Relaxed structures: Pnma Ni2Si(100) on Pnma Sb2Se3(101)

5 cells of Ni2Si(100) on 2 of Sb2Se3(101), with [011] along [010]; the film is strained by +3.9% and −0.8% in the plane and −1.3% along its normal. The learned potential PET-MAD placed the film on the substrate, for up to three pairs of terminations. DFT then relaxed up to 6 Å on each side of the interface, with the rest of the substrate held and the rest of the film rigid, and the same atoms of each slab alone.

The interface (100 Ni, 48 Sb, 72 Se and 50 Si atoms), relaxed in r2SCAN+rVV10:
270
Lattice="7.983 0 0 0 16.7098 0 0 0 51.2" pbc="T T F"
Se 2.996 14.915 6.665
Se 6.988 14.915 6.665
Se 0.999 11.791 7.923
Se 4.99 11.791 7.923
Sb 1.002 14.415 8.322
Sb 4.993 14.415 8.322
Se 0.988 8.284 8.361
Se 4.98 8.284 8.361
Sb 2.983 6.592 8.822
Sb 6.975 6.592 8.822
Sb 2.994 11.035 9.75
Sb 6.986 11.035 9.75
Se 0.995 4.117 9.786
Se 4.986 4.117 9.786
Sb 2.987 1.997 10.4
Sb 6.978 1.997 10.4
Se 2.996 13.41 10.76
Se 6.988 13.41 10.76
Se 0.995 0.184 11.124
Se 4.987 0.184 11.124
Se 2.987 6.963 11.419
Se 6.979 6.963 11.419
Se 1.001 10.396 11.934
Se 4.993 10.396 11.934
Sb 0.987 5.099 12.165
Sb 4.979 5.099 12.165
Se 2.994 2.97 12.795
Se 6.985 2.97 12.795
Sb 0.998 12.845 12.811
Sb 4.989 12.845 12.811
Sb 0.998 0.626 13.775
Sb 4.989 0.626 13.775
Se 2.994 15.548 13.938
Se 6.985 15.548 13.938
Sb 2.994 9.497 14.276
Sb 6.985 9.497 14.276
Se 2.994 12.143 14.653
Se 6.985 12.143 14.653
Se 2.994 6.311 14.848
Se 6.985 6.311 14.848
Se 0.998 9.389 16.069
Se 4.989 9.389 16.069
Se 0.998 3.556 16.263
Se 4.989 3.556 16.263
Sb 0.998 6.202 16.64
Sb 4.989 6.202 16.64
Se 0.998 0.151 16.978
Se 4.989 0.151 16.978
Sb 2.994 15.073 17.141
Sb 6.985 15.073 17.141
Sb 2.994 2.855 18.105
Sb 6.985 2.855 18.105
Se 0.998 12.729 18.121
Se 4.989 12.729 18.121
Sb 2.994 10.597 18.737
Sb 6.985 10.597 18.737
Se 2.994 5.293 19.012
Se 6.985 5.293 19.012
Se 0.998 8.777 19.493
Se 4.989 8.777 19.493
Se 2.994 15.53 19.774
Se 6.985 15.53 19.774
Se 0.998 2.304 20.255
Se 4.989 2.304 20.255
Sb 0.998 13.71 20.531
Sb 4.989 13.71 20.531
Se 2.994 11.578 21.146
Se 6.985 11.578 21.146
Sb 0.998 4.742 21.162
Sb 4.989 4.742 21.162
Sb 0.998 9.234 22.127
Sb 4.989 9.234 22.127
Se 2.994 7.446 22.289
Se 6.985 7.446 22.289
Sb 2.994 1.395 22.627
Sb 6.985 1.395 22.627
Se 2.994 4.041 23.004
Se 6.985 4.041 23.004
Se 2.994 14.918 23.199
Se 6.985 14.918 23.199
Se 0.998 1.286 24.42
Se 4.989 1.286 24.42
Se 0.998 12.164 24.614
Se 4.989 12.164 24.614
Sb 0.998 14.809 24.991
Sb 4.989 14.809 24.991
Se 0.998 8.759 25.329
Se 4.989 8.759 25.329
Sb 2.994 6.971 25.492
Sb 6.985 6.971 25.492
Se 1.18 4.612 26.485
Sb 2.994 11.462 26.456
Sb 6.985 11.462 26.456
Se 5.174 4.416 26.669
Sb 7.239 2.131 27.349
Sb 3.255 2.037 27.448
Se 6.944 13.92 27.378
Se 3.001 13.917 27.469
Se 5.261 0.375 27.94
Se 1.204 0.371 28.1
Se 3.224 7.328 28.136
Se 7.124 7.328 28.182
Se 0.893 11.016 28.491
Se 4.96 11.019 28.507
Sb 1.177 5.658 28.795
Sb 5.295 5.173 29.092
Sb 0.996 13.547 29.192
Se 7.273 3.366 29.721
Se 3.397 3.167 29.916
Sb 2.911 9.495 30.105
Sb 4.919 13.123 30.123
Sb 6.822 9.567 30.302
Sb 5.27 1.394 31.072
Se 2.691 12.078 31.221
Se 3.403 16.047 31.208
Se 0.882 8.154 31.301
Sb 1.495 1.23 31.423
Se 4.849 8.226 31.634
Se 6.827 11.993 31.648
Se 7.671 15.949 31.721
Ni 3.822 15.317 33.402
Ni 5.415 1.95 33.489
Ni 2.312 11.97 33.492
Si 7.389 0.834 33.557
Si 1.134 4.182 33.576
Ni 7.069 5.247 33.604
Ni 0.736 8.582 33.555
Si 5.81 14.282 33.644
Si 2.765 7.463 33.677
Si 4.3 10.912 33.734
Ni 1.462 1.876 33.914
Si 5.141 4.146 33.885
Si 3.561 0.817 33.965
Ni 4.749 8.62 33.97
Ni 6.314 11.94 33.962
Si 2.005 14.171 34.04
Ni 7.848 15.229 34.041
Ni 3.089 5.23 34.093
Si 6.857 7.445 34.096
Si 0.496 10.783 34.069
Ni 7.304 3.043 34.65
Ni 0.959 6.355 34.703
Ni 2.58 9.717 34.727
Ni 4.12 13.113 34.72
Ni 5.645 16.468 34.743
Ni 3.685 2.83 35.105
Ni 5.268 6.157 35.088
Ni 6.939 9.493 35.121
Ni 0.55 12.812 35.119
Ni 2.132 16.174 35.141
Ni 7.881 0.63 35.765
Ni 1.49 3.941 35.809
Ni 6.313 13.996 35.816
Si 5.801 1.758 35.901
Si 7.406 5.048 35.909
Ni 3.122 7.324 35.88
Si 1.03 8.396 35.907
Ni 4.738 10.643 35.879
Si 2.633 11.745 35.907
Si 4.203 15.112 35.892
Si 1.837 1.71 36.244
Si 3.426 5.063 36.34
Si 5.074 8.397 36.277
Si 6.674 11.751 36.273
Si 0.267 15.095 36.293
Ni 3.898 0.643 36.518
Ni 5.485 3.973 36.495
Ni 7.111 7.284 36.529
Ni 0.736 10.634 36.532
Ni 2.326 13.976 36.527
Ni 7.711 2.773 37.118
Ni 1.343 6.103 37.128
Ni 4.554 12.815 37.132
Ni 6.133 16.153 37.134
Ni 2.938 9.476 37.153
Ni 3.185 3.107 37.56
Ni 4.809 6.475 37.569
Ni 6.414 9.81 37.565
Ni 0.016 13.158 37.559
Ni 1.601 16.51 37.561
Ni 5.439 1.936 38.176
Ni 7.036 5.263 38.18
Ni 0.651 8.61 38.184
Ni 2.252 11.955 38.187
Ni 3.845 15.299 38.178
Si 7.512 0.828 38.328
Si 1.122 4.159 38.334
Si 2.718 7.512 38.342
Si 4.323 10.859 38.343
Si 5.92 14.201 38.335
Si 3.528 0.837 38.788
Si 5.125 4.179 38.788
Si 6.721 7.521 38.788
Si 0.335 10.863 38.788
Si 1.931 14.205 38.788
Ni 1.452 1.933 38.933
Ni 3.049 5.275 38.933
Ni 4.645 8.617 38.933
Ni 6.242 11.959 38.933
Ni 7.838 15.301 38.933
Ni 7.214 3.085 39.549
Ni 0.828 6.426 39.549
Ni 2.424 9.768 39.549
Ni 4.021 13.111 39.549
Ni 5.618 16.452 39.549
Ni 3.727 2.796 39.97
Ni 5.324 6.138 39.97
Ni 6.92 9.48 39.97
Ni 0.534 12.822 39.97
Ni 2.13 16.164 39.97
Ni 7.868 0.636 40.566
Ni 1.482 3.978 40.566
Ni 3.078 7.32 40.566
Ni 4.675 10.662 40.566
Ni 6.272 14.004 40.566
Si 5.802 1.729 40.776
Si 7.399 5.071 40.776
Si 1.012 8.413 40.776
Si 2.609 11.755 40.776
Si 4.205 15.097 40.776
Si 1.787 1.749 41.199
Si 3.384 5.091 41.199
Si 4.981 8.433 41.199
Si 6.577 11.775 41.199
Si 0.191 15.117 41.199
Ni 3.873 0.639 41.383
Ni 5.47 3.981 41.383
Ni 7.066 7.323 41.383
Ni 0.68 10.665 41.383
Ni 2.276 14.007 41.383
Ni 7.718 2.783 41.943
Ni 1.331 6.125 41.943
Ni 2.928 9.467 41.943
Ni 4.524 12.808 41.943
Ni 6.121 16.151 41.943
Ni 3.252 3.093 42.31
Ni 4.849 6.435 42.31
Ni 6.445 9.777 42.31
Ni 0.059 13.119 42.31
Ni 1.655 16.461 42.31
Ni 5.419 1.924 43.028
Ni 7.015 5.266 43.028
Ni 0.629 8.608 43.028
Ni 2.226 11.95 43.028
Ni 3.822 15.292 43.028
Si 7.474 0.84 43.581
Ni 1.447 1.923 43.571
Si 1.088 4.182 43.581
Ni 3.044 5.265 43.571
Si 2.684 7.524 43.581
Ni 4.64 8.607 43.571
Si 4.281 10.866 43.581
Ni 6.237 11.948 43.571
Si 5.878 14.208 43.581
Ni 7.833 15.29 43.571
Si 3.543 0.819 43.733
Si 5.14 4.161 43.733
Si 6.736 7.503 43.733
Si 0.35 10.845 43.733
Si 1.946 14.187 43.733
Ni 7.184 3.086 44.248
Ni 0.797 6.428 44.248
Ni 2.394 9.77 44.248
Ni 3.99 13.111 44.248
Ni 5.587 16.453 44.248
Ni 3.465 2.94 44.601
Ni 5.062 6.282 44.601
Ni 6.659 9.624 44.601
Ni 0.272 12.966 44.601
Ni 1.869 16.308 44.601

The strained slab of Pnma Ni2Si(100) alone (100 Ni and 50 Si atoms), relaxed in r2SCAN+rVV10:
150
Lattice="7.983 0 0 0 16.7098 0 0 0 25.6" pbc="T T F"
Si 7.574 0.809 7.34
Ni 5.508 1.896 7.328
Si 1.187 4.151 7.339
Ni 7.104 5.238 7.328
Si 2.784 7.493 7.339
Ni 0.718 8.58 7.328
Si 4.38 10.835 7.34
Ni 2.314 11.922 7.328
Si 5.977 14.177 7.34
Ni 3.911 15.264 7.328
Si 3.623 0.772 7.749
Si 5.22 4.114 7.749
Si 6.816 7.456 7.749
Si 0.43 10.798 7.749
Si 2.026 14.14 7.749
Ni 1.538 1.885 7.827
Ni 3.135 5.227 7.827
Ni 4.732 8.569 7.827
Ni 6.328 11.911 7.827
Ni 7.925 15.253 7.827
Ni 7.377 3.024 8.345
Ni 0.991 6.366 8.345
Ni 2.587 9.708 8.345
Ni 4.184 13.05 8.345
Ni 5.781 16.392 8.345
Ni 3.681 2.824 8.803
Ni 5.278 6.166 8.802
Ni 6.874 9.508 8.803
Ni 0.488 12.85 8.802
Ni 2.084 16.192 8.802
Ni 7.898 0.628 9.587
Si 5.822 1.718 9.614
Ni 1.512 3.97 9.587
Si 7.419 5.06 9.614
Ni 3.108 7.312 9.587
Si 1.032 8.402 9.614
Ni 4.705 10.654 9.587
Si 2.629 11.744 9.614
Ni 6.301 13.996 9.587
Si 4.226 15.086 9.614
Si 1.85 1.726 10.066
Si 3.446 5.068 10.066
Si 5.043 8.41 10.066
Si 6.64 11.752 10.066
Si 0.253 15.094 10.066
Ni 3.912 0.615 10.205
Ni 5.508 3.957 10.205
Ni 7.105 7.299 10.205
Ni 0.719 10.641 10.205
Ni 2.315 13.983 10.205
Ni 7.7 2.798 10.824
Ni 1.314 6.139 10.824
Ni 2.911 9.482 10.824
Ni 4.507 12.823 10.824
Ni 6.104 16.165 10.824
Ni 3.213 3.124 11.279
Ni 4.81 6.466 11.279
Ni 6.407 9.808 11.279
Ni 0.02 13.15 11.279
Ni 1.617 16.492 11.279
Ni 5.44 1.926 11.889
Ni 7.037 5.268 11.889
Ni 0.65 8.61 11.889
Ni 2.247 11.952 11.889
Ni 3.843 15.294 11.889
Si 7.51 0.83 12.044
Si 1.123 4.172 12.044
Si 2.72 7.514 12.044
Si 4.316 10.856 12.044
Si 5.913 14.198 12.044
Si 3.531 0.834 12.492
Si 5.128 4.176 12.492
Si 6.724 7.517 12.492
Si 0.338 10.86 12.492
Si 1.935 14.201 12.492
Ni 1.455 1.93 12.637
Ni 3.052 5.272 12.637
Ni 4.648 8.614 12.637
Ni 6.245 11.956 12.637
Ni 7.842 15.298 12.637
Ni 7.218 3.081 13.253
Ni 0.831 6.423 13.253
Ni 2.428 9.765 13.253
Ni 4.024 13.107 13.253
Ni 5.621 16.449 13.253
Ni 3.73 2.793 13.674
Ni 5.327 6.135 13.674
Ni 6.923 9.477 13.674
Ni 0.537 12.819 13.674
Ni 2.133 16.16 13.674
Ni 7.871 0.632 14.27
Ni 1.485 3.974 14.27
Ni 3.082 7.316 14.27
Ni 4.678 10.658 14.27
Ni 6.275 14 14.27
Si 5.805 1.725 14.48
Si 7.402 5.067 14.48
Si 1.016 8.409 14.48
Si 2.612 11.751 14.48
Si 4.209 15.093 14.48
Si 1.79 1.745 14.903
Si 3.387 5.087 14.903
Si 4.984 8.429 14.903
Si 6.58 11.771 14.903
Si 0.194 15.113 14.903
Ni 3.876 0.636 15.087
Ni 5.473 3.978 15.087
Ni 7.069 7.32 15.087
Ni 0.683 10.662 15.087
Ni 2.28 14.004 15.087
Ni 7.721 2.779 15.647
Ni 1.335 6.121 15.647
Ni 2.931 9.463 15.647
Ni 4.528 12.805 15.647
Ni 6.124 16.147 15.647
Ni 3.255 3.089 16.014
Ni 4.852 6.431 16.014
Ni 6.448 9.773 16.014
Ni 0.062 13.115 16.014
Ni 1.659 16.457 16.014
Ni 5.422 1.921 16.732
Ni 7.019 5.263 16.732
Ni 0.632 8.605 16.732
Ni 2.229 11.947 16.732
Ni 3.825 15.289 16.732
Si 7.478 0.836 17.285
Ni 1.45 1.919 17.275
Si 1.091 4.178 17.285
Ni 3.047 5.261 17.275
Si 2.688 7.52 17.285
Ni 4.643 8.603 17.275
Si 4.284 10.862 17.285
Ni 6.24 11.945 17.275
Si 5.881 14.204 17.285
Ni 7.837 15.287 17.275
Si 3.546 0.815 17.437
Si 5.143 4.157 17.437
Si 6.739 7.499 17.437
Si 0.353 10.841 17.437
Si 1.95 14.183 17.437
Ni 7.187 3.082 17.952
Ni 0.8 6.424 17.952
Ni 2.397 9.766 17.952
Ni 3.994 13.108 17.952
Ni 5.59 16.45 17.952
Ni 3.469 2.937 18.305
Ni 5.065 6.279 18.305
Ni 6.662 9.621 18.305
Ni 0.275 12.963 18.305
Ni 1.872 16.305 18.305
